Relaxed structures from a DFT study of gaseous GaCl(NEt2); name: chloro(diethylamido)gallium

They can include metastable forms and fragments. An ion may have rearranged or come apart. Learned potentials proposed many of the starting structures.

The neutral form of GaCl(NEt2) (4 C, 1 Cl, 1 Ga, 10 H and 1 N atoms, doublet), relaxed in ωB97X-D3(BJ):
17
pbc="F F F"
Ga -0.006 -2.183 0.482
Cl 1.234 -2.791 2.165
C 0.476 1.354 1.666
C 1.168 0.428 0.666
N 0.254 -0.452 -0.059
C -0.487 0.19 -1.133
C -1.401 -0.77 -1.881
H -0.268 2.001 1.177
H -0.039 0.764 2.44
H 1.21 2.007 2.165
H 1.904 -0.191 1.2
H 1.739 1.026 -0.07
H -1.095 1.026 -0.74
H 0.23 0.64 -1.847
H -1.921 -0.253 -2.701
H -2.17 -1.193 -1.213
H -0.828 -1.605 -2.317

The cation of GaCl(NEt2) (4 C, 1 Cl, 1 Ga, 10 H and 1 N atoms, charge +1, singlet), relaxed in ωB97X-D3(BJ):
17
pbc="F F F"
Ga -0.825 1.178 0.628
Cl -1.898 2.707 1.443
C 0.779 -0.433 2.224
C 0.927 -0.959 0.806
N 0.096 -0.139 -0.073
C 0.004 -0.369 -1.514
C -0.943 0.666 -2.1
H 1.376 -0.997 2.955
H 1.126 0.619 2.295
H -0.273 -0.508 2.567
H 1.978 -0.905 0.477
H 0.603 -2.011 0.744
H 1.005 -0.284 -1.967
H -0.369 -1.39 -1.701
H -1.958 0.567 -1.664
H -1.069 0.564 -3.187
H -0.559 1.694 -1.933

The anion of GaCl(NEt2) (4 C, 1 Cl, 1 Ga, 10 H and 1 N atoms, charge -1, singlet), relaxed in ωB97X-D3(BJ):
17
pbc="F F F"
Ga -0.262 2.21 1.454
Cl -2.304 1.524 2.532
C 0.896 0.757 -1.988
C 1.12 0.568 -0.479
N -0.082 0.651 0.318
C -0.917 -0.529 0.273
C -0.465 -1.638 1.233
H 0.197 0.003 -2.389
H 1.844 0.671 -2.553
H 0.462 1.751 -2.18
H 1.659 -0.393 -0.32
H 1.818 1.358 -0.139
H -1.946 -0.243 0.542
H -0.968 -0.945 -0.757
H -1.105 -2.536 1.148
H -0.524 -1.267 2.269
H 0.577 -1.943 1.035
